Relaxed structures: I41/amd YSi2(001) on C2/m Al2O3(100)

2 cells of YSi2(001) on 2 of Al2O3(100), with [110] along [001]; the film is strained by +3.9% and +0.4% in the plane and −3.1% along its normal. The learned potential PET-MAD placed the film on the substrate, for up to three pairs of terminations. DFT then relaxed up to 6 Å on each side of the interface, with the rest of the substrate held and the rest of the film rigid, and the same atoms of each slab alone.

The interface (32 Al, 48 O, 16 Si and 8 Y atoms), relaxed in r2SCAN+rVV10:
104
Lattice="0 5.6097 0 -5.8057 0 0 0 0 50.4" pbc="T T F"
O -4.354 1.139 7.03
O -1.451 1.139 7.03
O -4.355 4.311 7.055
O -1.452 4.311 7.055
Al -2.902 5.534 7.289
Al 0 5.534 7.289
Al -4.354 2.719 7.869
Al -1.451 2.719 7.869
O -5.805 2.703 8.884
O -2.902 2.703 8.884
O -5.805 5.559 9.108
O -2.902 5.559 9.108
Al -4.354 5.522 10.075
Al -1.451 5.522 10.075
Al -5.805 2.798 10.766
Al -2.902 2.798 10.766
O -4.354 3.965 10.858
O -1.451 3.965 10.858
O -4.353 1.454 10.964
O -1.451 1.454 10.964
O -2.903 2.636 12.712
O 0 2.636 12.712
O -2.903 0.106 12.84
O 0 0.106 12.84
Al -4.354 1.284 12.882
Al -1.451 1.284 12.882
Al -2.903 4.162 13.65
Al 0 4.162 13.65
O -4.354 4.113 14.631
O -1.451 4.113 14.631
O -4.354 1.406 14.74
O -1.451 1.406 14.74
Al -2.903 1.357 15.722
Al 0 1.357 15.722
Al -4.354 4.235 16.49
Al -1.451 4.235 16.49
O -2.903 5.413 16.532
O 0 5.413 16.532
O -2.903 2.883 16.66
O 0 2.883 16.66
O -4.354 4.061 18.413
O -1.451 4.061 18.413
O -4.354 1.531 18.542
O -1.451 1.531 18.542
Al -2.903 2.709 18.583
Al 0 2.709 18.583
Al -4.354 5.587 19.352
Al -1.451 5.587 19.352
O -2.903 5.538 20.333
O 0 5.538 20.333
O -2.903 2.831 20.442
O 0 2.831 20.442
Al -4.354 2.782 21.424
Al -1.451 2.782 21.424
Al -2.903 0.05 22.192
Al 0 0.05 22.192
O -4.354 1.228 22.234
O -1.451 1.228 22.234
O -4.354 4.308 22.362
O -1.451 4.308 22.362
O -2.902 5.487 24.116
O 0 5.483 24.115
O -2.902 2.972 24.225
O 0 2.969 24.23
Al -4.354 4.14 24.304
Al -1.451 4.139 24.304
Al -2.902 1.418 25.014
Al 0 1.411 25.014
O -4.353 1.378 25.98
O -1.451 1.378 25.982
O -4.353 4.237 26.181
O -1.451 4.237 26.181
Al -5.805 4.206 27.186
Al -2.902 4.23 27.187
Al -4.353 1.404 27.806
Al -1.451 1.404 27.81
O -5.804 0.185 27.986
O -5.804 2.635 28.036
O -2.902 2.629 27.959
O -2.903 0.18 28.061
Si -2.905 2.825 30.773
Si -0.001 5.607 30.774
Y -2.905 0.011 31.795
Y -0.002 2.811 31.799
Si -0.003 0.011 33.043
Si -2.905 2.812 33.041
Si -4.356 1.411 34.202
Si -1.454 4.216 34.2
Y -1.454 1.411 35.395
Y -4.357 4.215 35.394
Si -4.361 1.408 36.483
Si -1.458 4.213 36.483
Si -2.902 0.013 37.659
Si -5.805 2.817 37.659
Y -0.002 0.012 38.773
Y -2.905 2.817 38.773
Si -2.902 0.012 39.95
Si -5.805 2.817 39.95
Si -1.456 1.419 41.151
Si -4.359 4.224 41.151
Y -4.353 1.414 42.357
Y -1.45 4.219 42.357
Si -1.454 1.411 43.429
Si -4.356 4.215 43.429

The strained slab of I41/amd YSi2(001) alone (16 Si and 8 Y atoms), relaxed in r2SCAN+rVV10:
24
Lattice="0 5.6097 0 -5.8057 0 0 0 0 25.92" pbc="T T F"
Si -0.006 0.007 6.657
Si -2.91 2.812 6.657
Y -2.91 0.009 7.767
Y -0.008 2.813 7.767
Si -0.009 0.01 8.917
Si -2.912 2.815 8.918
Si -4.359 1.408 10.09
Si -1.456 4.213 10.09
Y -1.457 1.408 11.281
Y -4.36 4.213 11.281
Si -4.364 1.405 12.37
Si -1.461 4.21 12.37
Si -2.905 0.01 13.546
Si -0.002 2.815 13.546
Y -0.005 0.01 14.66
Y -2.908 2.814 14.66
Si -2.905 0.01 15.837
Si -0.002 2.815 15.837
Si -1.459 1.416 17.039
Si -4.362 4.221 17.039
Y -4.356 1.412 18.244
Y -1.453 4.217 18.244
Si -1.456 1.408 19.316
Si -4.359 4.213 19.316
